Relaxed point defects in CuGe2N3 (Cmc21)

Each is one defect in a periodic cell, named by the atoms that it adds and removes. Nearby atoms may have rearranged, and its site needn't be the most stable one. Unless it was free, the lattice is the bulk crystal's, which may come from another functional.

One N vacancy (Cu12Ge24N35, charge -3), loosely relaxed in r2SCAN:
71
Lattice="-9.5057 0 0 -4.7529 8.2338 0 0 0 -10.313" pbc="T T T"
Ge -6.297 1.834 -10.3
Cu -9.527 1.98 -10.294
Cu -4.856 4.624 -10.205
Cu -9.453 7.352 -10.204
Ge -7.914 4.595 -10.107
N -3.002 1.95 -8.45
N -6.469 7.462 -8.468
N -6.374 1.746 -8.439
N -11.294 4.615 -8.432
N -12.521 7.347 -8.436
N -9.471 1.647 -8.308
N -4.969 4.332 -8.244
N -9.43 7.044 -8.225
Ge -7.888 0.89 -7.787
Ge -1.555 0.931 -7.774
Ge -6.774 3.734 -7.779
Ge -3.345 3.686 -7.767
Ge -7.78 6.139 -7.804
Ge -11.032 6.369 -7.761
Cu -4.716 0.741 -7.728
Cu -4.758 6.263 -7.726
Cu -9.414 3.507 -7.603
N -7.739 0.843 -5.889
N -1.734 0.87 -5.88
N -3.007 3.588 -5.889
N -11.278 6.32 -5.876
N -6.454 3.604 -5.754
N -7.795 6.41 -5.765
N -4.746 1.107 -5.711
N -9.484 3.888 -5.662
N -4.753 6.617 -5.713
Ge -6.311 1.867 -5.171
Ge -3.187 1.854 -5.187
Ge -11.083 4.595 -5.177
Cu -4.797 4.663 -5.16
Ge -12.692 7.346 -5.18
Cu -9.52 7.401 -5.155
Ge -6.329 7.356 -5.171
Cu -9.517 1.922 -5.149
Ge -7.89 4.638 -5.144
N -6.495 1.89 -3.289
N -2.979 1.94 -3.302
N -11.273 4.668 -3.299
N -7.747 4.681 -3.263
N -12.499 7.407 -3.295
N -6.483 7.443 -3.291
N -9.486 1.661 -3.142
N -4.757 4.409 -3.144
N -9.52 7.15 -3.145
Ge -7.927 0.907 -2.577
Cu -4.732 0.86 -2.556
Ge -1.549 0.933 -2.581
Cu -9.468 3.602 -2.55
Ge -6.319 3.644 -2.584
Ge -3.202 3.669 -2.582
Ge -11.064 6.399 -2.576
Ge -7.932 6.428 -2.59
Cu -4.733 6.352 -2.557
N -6.508 3.532 -0.754
N -7.755 6.365 -0.769
N -7.741 0.81 -0.711
N -1.73 0.863 -0.711
N -3.022 3.583 -0.711
N -11.281 6.305 -0.705
N -4.735 1.056 -0.564
N -9.491 3.897 -0.603
N -4.766 6.574 -0.564
Ge -3.196 1.838 -0.01
Ge -11.058 4.56 0
Ge -12.712 7.309 -0.003
Ge -6.345 7.326 -0.014

One N vacancy (Cu12Ge24N35, charge +1), loosely relaxed in r2SCAN:
71
Lattice="-9.5057 0 0 -4.7529 8.2338 0 0 0 -10.313" pbc="T T T"
Ge -11.07 4.566 -10.31
Ge -7.937 4.568 -10.307
Cu -4.778 4.638 -10.278
Cu -9.52 7.367 -10.279
Cu -9.503 1.851 -9.869
N -12.506 7.443 -8.452
N -6.523 7.433 -8.467
N -6.422 1.919 -8.441
N -3.052 1.917 -8.438
N -11.218 4.628 -8.417
N -7.765 4.644 -8.422
N -4.746 4.486 -8.276
N -9.511 7.163 -8.278
Ge -7.994 1.013 -7.814
Ge -1.499 0.984 -7.794
Cu -9.517 3.243 -7.76
Cu -4.743 0.896 -7.733
Ge -6.288 3.684 -7.744
Ge -3.206 3.675 -7.74
Ge -11.072 6.411 -7.736
Ge -7.942 6.412 -7.739
Cu -4.76 6.486 -7.713
N -7.766 0.836 -5.917
N -1.761 0.819 -5.902
N -6.503 3.572 -5.872
N -3.003 3.57 -5.87
N -11.264 6.316 -5.863
N -7.757 6.319 -5.864
N -9.505 3.837 -5.783
N -4.757 1.084 -5.718
N -4.754 6.57 -5.706
Ge -6.33 1.83 -5.181
Ge -3.188 1.827 -5.175
Cu -9.529 1.887 -5.238
Ge -11.071 4.572 -5.177
Ge -7.944 4.571 -5.183
Ge -12.702 7.335 -5.179
Ge -6.319 7.329 -5.172
Cu -4.773 4.637 -5.122
Cu -9.523 7.388 -5.128
N -6.509 1.911 -3.298
N -2.997 1.915 -3.29
N -11.238 4.649 -3.295
N -7.773 4.653 -3.298
N -12.508 7.421 -3.29
N -6.505 7.414 -3.287
N -9.51 1.678 -3.165
N -4.755 4.408 -3.13
N -9.511 7.152 -3.135
Ge -7.958 0.926 -2.583
Cu -4.75 0.851 -2.559
Ge -1.548 0.925 -2.582
Ge -6.32 3.655 -2.604
Ge -3.187 3.655 -2.598
Cu -4.737 6.343 -2.553
Ge -11.075 6.398 -2.602
Ge -7.943 6.398 -2.603
Cu -9.485 3.585 -2.468
N -7.787 0.847 -0.68
N -1.712 0.846 -0.675
N -6.506 3.571 -0.719
N -2.997 3.572 -0.716
N -11.248 6.298 -0.714
N -7.767 6.3 -0.72
N -4.744 1.07 -0.571
N -4.751 6.574 -0.56
N -9.501 3.718 -0.435
Ge -6.3 1.835 -0.024
Ge -3.195 1.833 -0.018
Ge -12.689 7.311 -0.015
Ge -6.327 7.307 -0.02

One N vacancy (Cu12Ge24N35, charge -1), loosely relaxed in r2SCAN:
71
Lattice="-9.5057 0 0 -4.7529 8.2338 0 0 0 -10.313" pbc="T T T"
Ge -11.081 4.572 -10.298
Ge -7.94 4.562 -10.297
Cu -4.771 4.648 -10.276
Ge -12.695 7.336 -10.3
Ge -6.335 7.314 -10.307
Cu -9.516 7.378 -10.281
Cu -9.417 1.93 -9.87
N -6.26 1.941 -8.464
N -3.156 1.945 -8.46
N -6.548 7.412 -8.458
N -7.755 4.631 -8.428
N -11.262 4.655 -8.428
N -12.494 7.499 -8.443
N -4.744 4.556 -8.259
N -9.521 7.116 -8.289
Ge -1.519 1.045 -7.826
Ge -7.938 1.156 -7.847
Ge -6.259 3.684 -7.771
Ge -3.23 3.673 -7.763
Ge -7.943 6.392 -7.751
Cu -4.698 0.799 -7.675
Cu -9.452 3.106 -7.697
Ge -11.104 6.425 -7.747
Cu -4.754 6.538 -7.698
N -7.736 0.823 -5.897
N -1.79 0.809 -5.862
N -6.498 3.563 -5.886
N -3.017 3.559 -5.88
N -11.28 6.302 -5.869
N -7.762 6.301 -5.868
N -9.513 3.822 -5.772
N -4.759 1.068 -5.677
N -4.762 6.577 -5.68
Cu -9.523 1.854 -5.275
Ge -6.332 1.821 -5.178
Ge -3.191 1.814 -5.167
Ge -11.084 4.56 -5.194
Ge -7.944 4.556 -5.197
Ge -12.702 7.347 -5.182
Ge -6.338 7.334 -5.169
Cu -4.777 4.628 -5.132
Cu -9.532 7.35 -5.144
N -6.519 1.917 -3.294
N -2.995 1.92 -3.282
N -11.253 4.648 -3.306
N -7.773 4.646 -3.307
N -12.51 7.415 -3.283
N -6.514 7.397 -3.274
N -9.517 1.66 -3.16
N -4.759 4.407 -3.132
N -9.519 7.129 -3.139
Cu -4.744 0.842 -2.591
Ge -7.957 0.922 -2.575
Ge -1.561 0.911 -2.57
Ge -6.323 3.653 -2.602
Ge -3.192 3.653 -2.594
Ge -11.084 6.393 -2.595
Ge -7.951 6.386 -2.596
Cu -9.495 3.577 -2.489
Cu -4.742 6.345 -2.546
N -1.742 0.834 -0.682
N -7.763 0.855 -0.685
N -6.505 3.575 -0.724
N -3.002 3.574 -0.72
N -11.266 6.301 -0.71
N -7.761 6.29 -0.721
N -4.739 1.065 -0.617
N -4.752 6.597 -0.554
N -9.511 3.754 -0.466
Ge -6.266 1.839 -0.012
Ge -3.211 1.832 -0.006

One N vacancy (Cu12Ge24N35, charge -2, atomic moments summing to 0.8 μB), loosely relaxed in r2SCAN:
71
Lattice="-9.5057 0 0 -4.7529 8.2338 0 0 0 -10.313" pbc="T T T"
Ge -6.306 1.842 -10.305
Cu -9.525 1.97 -10.297
Cu -4.849 4.615 -10.254
Cu -9.473 7.347 -10.21
Ge -7.976 4.523 -10.148
N -6.421 1.856 -8.423
N -3.003 1.933 -8.443
N -11.283 4.628 -8.45
N -12.489 7.382 -8.44
N -6.485 7.422 -8.45
N -9.481 1.634 -8.304
N -4.88 4.388 -8.27
N -9.42 7.069 -8.223
Ge -7.893 0.905 -7.764
Ge -1.564 0.903 -7.761
Ge -3.293 3.676 -7.763
Ge -6.616 3.801 -7.761
Ge -11.029 6.379 -7.761
Cu -4.768 0.768 -7.737
Cu -9.516 3.502 -7.655
Ge -7.806 6.174 -7.719
Cu -4.746 6.313 -7.712
N -7.743 0.847 -5.876
N -1.728 0.862 -5.871
N -2.991 3.587 -5.888
N -11.267 6.327 -5.879
N -6.461 3.595 -5.785
N -7.782 6.413 -5.752
N -4.737 1.111 -5.723
N -9.463 3.915 -5.724
N -4.748 6.617 -5.705
Ge -6.303 1.858 -5.171
Ge -3.178 1.851 -5.18
Ge -11.068 4.6 -5.184
Cu -4.778 4.666 -5.157
Ge -12.685 7.344 -5.171
Cu -9.513 1.96 -5.146
Ge -7.881 4.637 -5.139
Cu -9.53 7.421 -5.128
Ge -6.314 7.36 -5.14
N -6.494 1.89 -3.293
N -2.986 1.925 -3.296
N -11.27 4.665 -3.31
N -7.746 4.668 -3.269
N -12.495 7.404 -3.289
N -6.489 7.424 -3.265
N -9.495 1.637 -3.15
N -4.758 4.406 -3.15
N -9.507 7.142 -3.129
Ge -7.929 0.905 -2.577
Ge -1.554 0.919 -2.568
Cu -9.493 3.588 -2.62
Ge -6.316 3.639 -2.586
Ge -3.201 3.66 -2.595
Ge -11.06 6.396 -2.579
Ge -7.933 6.402 -2.565
Cu -4.736 0.854 -2.546
Cu -4.732 6.343 -2.546
N -6.518 3.53 -0.757
N -7.748 0.817 -0.706
N -1.745 0.84 -0.697
N -3.038 3.572 -0.72
N -9.535 3.86 -0.664
N -11.278 6.305 -0.706
N -7.763 6.319 -0.728
N -4.749 1.049 -0.543
N -4.765 6.577 -0.55
Ge -3.201 1.829 -0.007
Ge -11.075 4.554 -0.025
Ge -12.709 7.314 -0.004
Ge -6.354 7.305 -0.003

One Ge vacancy (Cu12Ge23N36, charge -4), loosely relaxed in r2SCAN:
71
Lattice="-9.5057 0 0 -4.7529 8.2338 0 0 0 -10.313" pbc="T T T"
Cu -9.476 2.109 -10.253
Cu -4.898 4.64 -10.272
Cu -9.493 7.257 -10.255
N -2.988 1.919 -8.465
N -11.276 4.662 -8.468
N -12.499 7.405 -8.452
N -6.512 7.387 -8.465
N -6.481 1.913 -8.449
N -9.506 1.63 -8.283
N -4.76 4.403 -8.255
N -7.824 4.611 -8.276
N -9.5 7.173 -8.223
Ge -7.917 0.918 -7.767
Ge -1.569 0.882 -7.77
Cu -9.455 3.608 -7.816
Ge -6.377 3.694 -7.776
Ge -3.187 3.657 -7.768
Ge -7.937 6.318 -7.784
Ge -11.057 6.384 -7.771
Cu -4.739 0.887 -7.712
Cu -4.745 6.355 -7.72
N -7.734 0.826 -5.882
N -1.758 0.832 -5.882
N -2.986 3.568 -5.883
N -11.28 6.307 -5.882
N -6.486 3.556 -5.848
N -7.761 6.354 -5.849
N -4.743 1.091 -5.693
N -9.503 3.844 -5.696
N -4.755 6.604 -5.71
Ge -3.183 1.84 -5.161
Cu -9.528 1.901 -5.151
Ge -11.069 4.58 -5.159
Ge -7.921 4.596 -5.176
Cu -4.789 4.638 -5.161
Ge -12.691 7.328 -5.164
Ge -6.311 1.842 -5.148
Ge -6.333 7.332 -5.149
Cu -9.512 7.371 -5.129
N -6.499 1.9 -3.29
N -2.989 1.925 -3.286
N -11.323 4.675 -3.311
N -7.728 4.667 -3.309
N -12.493 7.411 -3.292
N -6.519 7.415 -3.293
N -9.504 1.625 -3.171
N -4.774 4.401 -3.185
N -9.509 7.118 -3.15
Ge -7.935 0.915 -2.573
Ge -1.558 0.906 -2.557
Ge -3.229 3.667 -2.568
Ge -11.061 6.383 -2.571
Cu -4.739 0.818 -2.472
Ge -6.322 3.657 -2.517
Cu -4.747 6.337 -2.545
Ge -7.949 6.367 -2.497
Cu -9.385 3.54 -2.445
N -7.737 0.825 -0.712
N -1.711 0.866 -0.692
N -6.347 3.553 -0.734
N -3.086 3.588 -0.705
N -11.305 6.292 -0.717
N -7.83 6.434 -0.72
N -9.431 3.909 -0.592
N -4.754 0.988 -0.468
N -4.768 6.593 -0.547
Ge -3.201 1.827 -0.05
Ge -10.983 4.509 -0.069
Ge -6.397 7.277 -0.06
Ge -6.304 1.901 -0.047
Ge -12.704 7.319 -0.026

One Ge vacancy (Cu12Ge23N36, charge -3, atomic moments summing to 0.9 μB), loosely relaxed in r2SCAN:
71
Lattice="-9.5057 0 0 -4.7529 8.2338 0 0 0 -10.313" pbc="T T T"
Cu -4.886 4.643 -10.28
Cu -9.486 7.257 -10.257
Cu -9.58 2.064 -10.196
N -6.478 1.914 -8.459
N -2.988 1.917 -8.451
N -11.263 4.655 -8.463
N -6.518 7.376 -8.456
N -12.494 7.402 -8.446
N -9.503 1.595 -8.268
N -4.761 4.402 -8.271
N -7.838 4.605 -8.299
N -9.501 7.162 -8.239
Ge -7.899 0.913 -7.761
Ge -1.58 0.868 -7.76
Cu -9.467 3.541 -7.773
Ge -6.382 3.694 -7.791
Ge -3.194 3.656 -7.762
Ge -7.941 6.31 -7.782
Ge -11.057 6.385 -7.762
Cu -4.745 0.867 -7.702
Cu -4.748 6.342 -7.713
N -7.73 0.833 -5.879
N -1.75 0.835 -5.875
N -6.481 3.564 -5.862
N -2.982 3.572 -5.88
N -11.273 6.312 -5.877
N -7.761 6.356 -5.853
N -4.735 1.096 -5.692
N -9.495 3.844 -5.694
N -4.752 6.61 -5.71
Ge -3.176 1.844 -5.153
Ge -6.303 1.853 -5.155
Ge -11.063 4.583 -5.162
Ge -7.909 4.599 -5.186
Cu -4.775 4.646 -5.165
Ge -12.688 7.333 -5.164
Ge -6.331 7.333 -5.15
Cu -9.514 1.901 -5.136
Cu -9.513 7.378 -5.129
N -6.492 1.91 -3.294
N -2.979 1.932 -3.275
N -11.293 4.676 -3.301
N -7.718 4.678 -3.313
N -12.497 7.419 -3.289
N -6.506 7.425 -3.291
N -4.765 4.411 -3.183
N -9.495 1.663 -3.139
N -9.505 7.132 -3.148
Ge -7.923 0.924 -2.575
Ge -1.547 0.913 -2.558
Ge -3.222 3.677 -2.577
Ge -11.059 6.401 -2.582
Cu -4.738 0.827 -2.492
Cu -9.357 3.619 -2.53
Ge -6.309 3.661 -2.519
Cu -4.748 6.341 -2.541
Ge -7.937 6.39 -2.513
N -7.731 0.823 -0.714
N -1.691 0.876 -0.677
N -6.395 3.562 -0.732
N -3.067 3.579 -0.708
N -9.575 3.744 -0.678
N -11.29 6.301 -0.716
N -7.825 6.431 -0.729
N -4.747 1 -0.483
N -4.764 6.592 -0.543
Ge -6.302 1.904 -0.051
Ge -3.2 1.822 -0.027
Ge -11.042 4.542 -0.045
Ge -12.706 7.326 -0.015
Ge -6.394 7.269 -0.044

One interstitial N atom (Cu12Ge24N37, charge +1), loosely relaxed in r2SCAN:
73
Lattice="-9.5057 0 0 -4.7529 8.2338 0 0 0 -10.313" pbc="T T T"
Cu -9.518 1.886 -10.278
Cu -9.496 7.3 -10.293
Ge -6.377 7.284 -10.297
N -7.458 4.429 -8.641
N -6.454 1.781 -8.511
N -2.952 1.925 -8.455
N -11.207 4.681 -8.471
N -4.647 4.379 -8.388
N -12.601 7.36 -8.433
N -6.565 7.385 -8.409
N -9.495 1.664 -8.276
N -9.651 7.381 -8.302
Ge -7.924 0.877 -7.764
Ge -6.104 3.477 -7.803
Ge -3.108 3.659 -7.76
Ge -11.106 6.43 -7.764
Ge -1.548 0.893 -7.738
Cu -4.701 1.031 -7.665
Cu -9.537 3.51 -7.589
N -8.261 4.904 -7.633
Cu -4.792 6.22 -7.643
Ge -8.13 6.743 -7.564
N -7.749 0.824 -5.887
N -1.716 0.87 -5.855
N -6.451 3.54 -5.948
N -2.984 3.586 -5.882
N -11.246 6.324 -5.871
N -4.73 1.099 -5.686
N -7.822 6.535 -5.703
N -4.761 6.605 -5.694
N -9.522 3.761 -5.607
Ge -7.902 4.648 -5.436
Ge -6.318 1.828 -5.183
Ge -3.168 1.853 -5.161
Ge -11.083 4.595 -5.15
Cu -4.77 4.649 -5.216
Ge -12.688 7.326 -5.163
Ge -6.286 7.391 -5.095
Cu -9.5 1.879 -5.043
Cu -9.581 7.441 -5.034
N -7.722 4.673 -3.438
N -6.5 1.892 -3.32
N -2.98 1.918 -3.284
N -11.266 4.668 -3.284
N -12.517 7.394 -3.286
N -4.74 4.391 -3.206
N -6.473 7.416 -3.232
N -9.504 1.673 -3.073
N -9.516 7.145 -3.084
Cu -9.426 3.678 -2.671
Ge -6.323 3.656 -2.691
Cu -4.722 0.844 -2.558
Ge -7.937 0.9 -2.594
Ge -3.194 3.652 -2.593
Ge -11.083 6.398 -2.572
Ge -7.929 6.363 -2.642
Ge -1.558 0.914 -2.541
Cu -4.738 6.286 -2.511
N -6.477 3.516 -0.812
N -7.761 0.796 -0.723
N -1.751 0.802 -0.675
N -2.986 3.557 -0.725
N -11.282 6.306 -0.702
N -7.777 6.277 -0.749
N -4.72 1.04 -0.572
N -9.507 3.783 -0.619
N -4.793 6.569 -0.526
Ge -6.298 1.782 -0.076
Ge -7.912 4.507 -0.127
Cu -4.797 4.619 -0.086
Ge -3.185 1.824 -0.017
Ge -11.051 4.566 -0.039
Ge -12.728 7.299 -0.002

One interstitial N atom (Cu12Ge24N37, charge -1), loosely relaxed in r2SCAN:
73
Lattice="-9.5057 0 0 -4.7529 8.2338 0 0 0 -10.313" pbc="T T T"
Ge -6.424 1.839 -10.285
Ge -7.962 4.579 -10.292
N -1.168 0.613 -10.219
Cu -4.784 4.458 -10.208
Cu -9.44 7.411 -10.243
Cu -9.23 2.012 -10.135
Ge -6.123 7.036 -10.141
N -3.041 1.939 -8.517
N -11.262 4.659 -8.457
N -6.487 1.891 -8.399
N -7.767 4.623 -8.412
N -12.488 7.405 -8.435
N -9.483 7.129 -8.258
N -6.429 7.183 -8.271
N -4.766 4.383 -8.23
Ge -1.537 0.853 -8.104
N -9.44 1.742 -8.107
Cu -4.718 0.85 -7.722
Ge -7.925 0.893 -7.682
Ge -6.33 3.631 -7.703
Ge -3.178 3.64 -7.748
Ge -7.955 6.341 -7.658
Ge -11.056 6.393 -7.734
Cu -9.524 3.684 -7.623
Cu -4.635 6.292 -7.618
N -1.769 0.81 -6.028
N -2.995 3.585 -5.885
N -11.234 6.31 -5.854
N -7.72 0.803 -5.816
N -6.52 3.559 -5.829
N -7.766 6.293 -5.796
N -4.751 1.081 -5.722
N -9.488 3.802 -5.627
N -4.728 6.564 -5.642
Ge -3.154 1.812 -5.259
Cu -9.619 1.798 -5.162
Ge -11.06 4.572 -5.159
Ge -6.31 7.369 -5.218
Ge -6.298 1.826 -5.134
Ge -7.938 4.574 -5.089
Cu -4.764 4.612 -5.133
Ge -12.67 7.308 -5.13
Cu -9.512 7.384 -5.091
N -3.025 1.974 -3.385
N -6.524 1.935 -3.271
N -11.254 4.693 -3.292
N -12.464 7.414 -3.26
N -6.47 7.458 -3.324
N -7.742 4.696 -3.224
N -9.498 1.691 -3.142
N -4.78 4.449 -3.134
N -9.452 7.185 -3.086
Ge -1.598 0.994 -2.651
Ge -7.956 0.913 -2.578
Cu -4.73 0.925 -2.567
Ge -6.313 3.667 -2.563
Ge -3.205 3.697 -2.637
Ge -11.012 6.422 -2.567
Cu -9.489 3.615 -2.54
Cu -4.768 6.423 -2.54
Ge -7.866 6.462 -2.542
N -2.155 0.928 -0.925
N -3.046 3.671 -0.761
N -7.768 0.776 -0.718
N -6.535 3.57 -0.692
N -11.172 6.333 -0.691
N -7.673 6.319 -0.659
N -4.892 1.095 -0.566
N -9.513 3.835 -0.549
N -4.604 6.333 -0.549
Ge -3.386 1.956 -0.063
Ge -11.081 4.581 -0.022
Ge -12.658 7.278 -0.012

One interstitial N atom (Cu12Ge24N37, charge -3), loosely relaxed in r2SCAN:
73
Lattice="-9.5057 0 0 -4.7529 8.2338 0 0 0 -10.313" pbc="T T T"
Cu -9.422 1.802 -10.291
Ge -6.301 1.827 -10.294
Ge -7.961 4.582 -10.308
Cu -4.717 4.602 -10.302
Ge -12.653 7.261 -10.288
Cu -9.573 7.314 -10.296
Ge -11.142 4.292 -10.173
N -2.176 2.593 -9.231
N -6.489 7.528 -8.488
N -6.504 1.926 -8.421
N -7.692 4.713 -8.441
N -12.502 7.435 -8.416
N -9.453 1.708 -8.257
N -4.696 4.392 -8.302
N -11.228 4.783 -8.324
N -9.469 7.16 -8.298
Ge -1.638 1.113 -7.807
Ge -3.122 3.531 -7.778
Ge -7.879 6.47 -7.775
Ge -7.942 0.923 -7.693
Cu -9.465 3.656 -7.709
Ge -6.263 3.672 -7.749
Cu -4.748 6.329 -7.721
Ge -11.038 6.478 -7.7
Cu -5 0.712 -7.474
N -3.345 1.707 -7.334
N -6.501 3.566 -5.871
N -7.686 6.353 -5.896
N -7.778 0.847 -5.81
N -1.551 0.838 -5.783
N -2.996 3.713 -5.79
N -11.198 6.39 -5.823
N -9.463 3.893 -5.71
N -4.68 6.567 -5.709
N -4.847 0.963 -5.395
Ge -3.188 1.816 -5.431
Ge -11.041 4.632 -5.179
Ge -7.904 4.623 -5.172
Cu -4.757 4.628 -5.225
Ge -6.235 7.35 -5.192
Ge -6.35 1.847 -5.094
Cu -9.479 1.97 -5.136
Cu -9.42 7.246 -5.054
Ge -12.654 7.334 -5.124
N -2.995 1.932 -3.427
N -11.221 4.698 -3.315
N -7.752 4.685 -3.286
N -6.479 7.378 -3.321
N -6.55 1.956 -3.22
N -4.812 4.444 -3.222
N -12.468 7.412 -3.241
N -9.481 1.676 -3.126
N -9.504 7.169 -3.035
Ge -3.209 3.679 -2.79
Ge -1.58 0.927 -2.727
Cu -4.665 0.937 -2.572
Ge -6.318 3.687 -2.56
Ge -7.921 6.418 -2.576
Ge -7.949 0.909 -2.538
Cu -9.503 3.623 -2.536
Cu -4.736 6.344 -2.536
Ge -11.049 6.37 -2.488
N -3.109 3.652 -0.97
N -1.79 0.781 -0.894
N -7.711 0.78 -0.679
N -6.514 3.568 -0.686
N -7.713 6.308 -0.708
N -11.251 6.199 -0.629
N -4.753 1.04 -0.516
N -9.493 3.801 -0.54
N -4.736 6.584 -0.54
Ge -3.176 1.909 -0.257
Ge -6.298 7.38 -0.042

One interstitial N atom (Cu12Ge24N37, charge -2, atomic moments summing to 0.9 μB), loosely relaxed in r2SCAN:
73
Lattice="-9.5057 0 0 -4.7529 8.2338 0 0 0 -10.313" pbc="T T T"
Cu -9.451 1.805 -10.287
Ge -6.301 1.822 -10.289
Ge -7.961 4.576 -10.309
Cu -4.712 4.602 -10.306
Ge -12.651 7.262 -10.289
Cu -9.556 7.331 -10.292
Ge -11.137 4.302 -10.185
N -2.17 2.565 -9.209
N -6.501 7.527 -8.487
N -6.493 1.908 -8.408
N -7.708 4.705 -8.437
N -12.497 7.431 -8.415
N -9.466 1.693 -8.261
N -4.708 4.398 -8.307
N -11.229 4.76 -8.332
N -9.479 7.167 -8.29
Ge -1.661 1.106 -7.81
Ge -3.141 3.537 -7.784
Ge -6.273 3.671 -7.755
Ge -7.885 6.464 -7.771
Ge -7.954 0.918 -7.701
Cu -9.478 3.626 -7.696
Cu -4.764 6.332 -7.725
Ge -11.049 6.452 -7.71
Cu -4.986 0.696 -7.426
N -3.381 1.711 -7.34
N -6.496 3.571 -5.874
N -7.703 6.363 -5.887
N -7.766 0.84 -5.82
N -1.552 0.837 -5.796
N -2.985 3.709 -5.806
N -11.199 6.391 -5.83
N -9.458 3.899 -5.704
N -4.682 6.574 -5.718
N -4.841 0.999 -5.414
Ge -3.153 1.832 -5.419
Ge -11.037 4.636 -5.177
Ge -7.896 4.626 -5.167
Cu -4.747 4.639 -5.226
Ge -6.236 7.351 -5.192
Ge -6.376 1.867 -5.085
Cu -9.464 1.971 -5.138
Ge -12.657 7.331 -5.118
Cu -9.44 7.32 -5.041
N -2.991 1.935 -3.431
N -11.212 4.696 -3.316
N -7.747 4.686 -3.282
N -6.478 7.383 -3.322
N -6.534 1.948 -3.216
N -4.8 4.44 -3.224
N -12.464 7.41 -3.238
N -9.475 1.681 -3.135
N -9.499 7.162 -3.044
Ge -3.196 3.685 -2.782
Ge -1.569 0.927 -2.724
Cu -4.676 0.933 -2.605
Ge -6.311 3.688 -2.561
Ge -7.912 6.417 -2.571
Ge -7.948 0.907 -2.54
Cu -9.497 3.624 -2.537
Cu -4.735 6.34 -2.539
Ge -11.047 6.367 -2.489
N -3.1 3.644 -0.96
N -1.775 0.783 -0.89
N -7.718 0.785 -0.678
N -6.51 3.562 -0.686
N -7.721 6.308 -0.704
N -11.244 6.203 -0.63
N -4.75 1.045 -0.534
N -9.493 3.795 -0.543
N -4.733 6.578 -0.54
Ge -3.169 1.901 -0.25
Ge -6.297 7.372 -0.041

One interstitial Cu atom (Cu13Ge24N36, charge +1), loosely relaxed in r2SCAN:
73
Lattice="-9.5057 0 0 -4.7529 8.2338 0 0 0 -10.313" pbc="T T T"
Cu -9.528 1.978 -10.291
Cu -4.773 4.654 -10.301
Cu -9.523 7.394 -10.295
N -6.51 1.944 -8.467
N -2.998 1.951 -8.465
N -11.351 4.745 -8.519
N -7.623 4.762 -8.526
N -12.512 7.414 -8.46
N -6.509 7.408 -8.464
N -9.515 1.551 -8.33
Cu -9.475 4.367 -8.334
N -4.749 4.426 -8.301
N -9.513 7.219 -8.292
Ge -7.898 0.891 -7.767
Ge -1.62 0.883 -7.769
Ge -6.296 3.671 -7.755
Ge -3.198 3.674 -7.752
Cu -4.737 0.914 -7.714
Cu -4.738 6.35 -7.704
Ge -11.08 6.455 -7.749
Ge -7.94 6.457 -7.744
Cu -9.538 2.752 -6.911
N -7.74 0.823 -5.882
N -1.782 0.817 -5.881
N -6.534 3.576 -5.888
N -2.978 3.579 -5.885
N -11.264 6.339 -5.875
N -7.755 6.338 -5.872
N -4.755 1.109 -5.725
N -4.754 6.58 -5.717
N -9.508 3.839 -5.462
Ge -6.318 1.845 -5.171
Ge -3.199 1.845 -5.167
Cu -4.785 4.636 -5.154
Ge -12.706 7.331 -5.157
Ge -6.313 7.329 -5.155
Ge -11.104 4.624 -5.143
Ge -7.913 4.62 -5.147
Cu -9.532 7.401 -5.146
Cu -9.524 1.585 -4.925
N -6.514 1.941 -3.305
N -2.995 1.948 -3.299
N -11.285 4.706 -3.281
N -7.728 4.711 -3.283
N -12.518 7.44 -3.286
N -6.502 7.436 -3.288
N -4.759 4.436 -3.163
N -9.514 7.19 -3.156
N -9.512 1.706 -3.016
Ge -7.932 0.936 -2.568
Cu -4.739 0.89 -2.557
Ge -1.581 0.934 -2.568
Cu -9.487 3.681 -2.571
Ge -6.305 3.678 -2.609
Ge -3.207 3.683 -2.606
Ge -11.072 6.447 -2.606
Ge -7.95 6.448 -2.608
Cu -4.741 6.36 -2.546
N -7.762 0.857 -0.698
N -1.757 0.856 -0.697
N -6.491 3.587 -0.742
N -3.026 3.592 -0.74
N -11.262 6.366 -0.738
N -7.762 6.368 -0.742
N -4.756 1.1 -0.563
N -9.507 3.874 -0.575
N -4.758 6.597 -0.553
Ge -11.113 4.624 -0.091
Ge -7.906 4.624 -0.094
Ge -6.316 1.856 -0.026
Ge -3.202 1.858 -0.025
Ge -12.704 7.347 -0.023
Ge -6.323 7.347 -0.023
